Relaxed point defects in TiNb2C2 (R-3m)

Each is one defect in a periodic cell, named by the atoms that it adds and removes. Nearby atoms may have rearranged, and its site needn't be the most stable one. Unless it was free, the lattice is the bulk crystal's, which may come from another functional.

One C vacancy (C23Nb24Ti12), relaxed in r2SCAN:
59
Lattice="4.6866 -8.1175 0 1.5622 6.3136 7.411 -3.1244 -7.2156 7.411" pbc="T T T"
Nb 1.546 -4.519 2.443
Nb 3.126 -7.218 2.456
Nb -0.001 -1.801 2.456
Nb 3.115 -10.824 4.922
Nb 1.557 -8.126 4.922
Nb 3.129 -5.405 4.932
Nb 1.57 -2.705 4.932
Nb 4.688 -2.705 4.945
Nb 3.13 -0.009 4.934
Nb 1.557 2.716 4.934
Nb 0.005 -5.409 4.957
Nb -0.004 -0.002 4.966
C 1.565 -11.726 6.134
C 0.001 -9.017 6.134
C -1.562 -6.313 6.143
C 1.575 -6.321 6.141
C 0 -3.593 6.141
C 3.126 -3.607 6.134
C 4.688 -0.901 6.135
C 3.113 1.797 6.141
C 1.563 4.51 6.135
C 3.131 -9.016 6.16
C 4.688 -6.32 6.153
C 1.557 -0.898 6.153
Ti 1.578 -9.912 7.408
Ti -3.12 -7.213 7.413
Ti -0.001 -7.219 7.41
Ti 3.064 -7.177 7.364
Ti -1.566 -4.509 7.41
Ti 1.567 -4.507 7.411
Ti 4.686 -4.525 7.413
Ti 0.003 -1.876 7.364
Ti 3.111 -1.797 7.413
Ti 1.618 0.934 7.366
C 1.564 -13.53 8.68
C 0 -10.824 8.679
C -1.562 -8.115 8.68
C 1.575 -8.119 8.688
C 0 -5.411 8.68
C 3.131 -5.424 8.684
C -1.557 -2.694 8.688
C 1.555 -2.694 8.684
C 4.686 -2.706 8.684
C 3.115 -0.003 8.685
C 1.555 2.699 8.685
Nb 1.556 -11.724 9.864
Nb -0.002 -9.025 9.864
Nb 3.104 -9.031 9.922
Nb -1.557 -6.31 9.873
Nb 1.575 -6.319 9.856
Nb 0.002 -3.593 9.856
Nb 3.124 -3.608 9.867
Nb 1.584 -0.916 9.921
Nb -0.001 1.83 9.921
Nb 3.131 -7.216 12.367
Nb 1.563 -4.51 12.355
Nb 0.003 -1.798 12.367
Ti 1.563 -6.313 14.819
Ti 0.001 -3.608 14.819
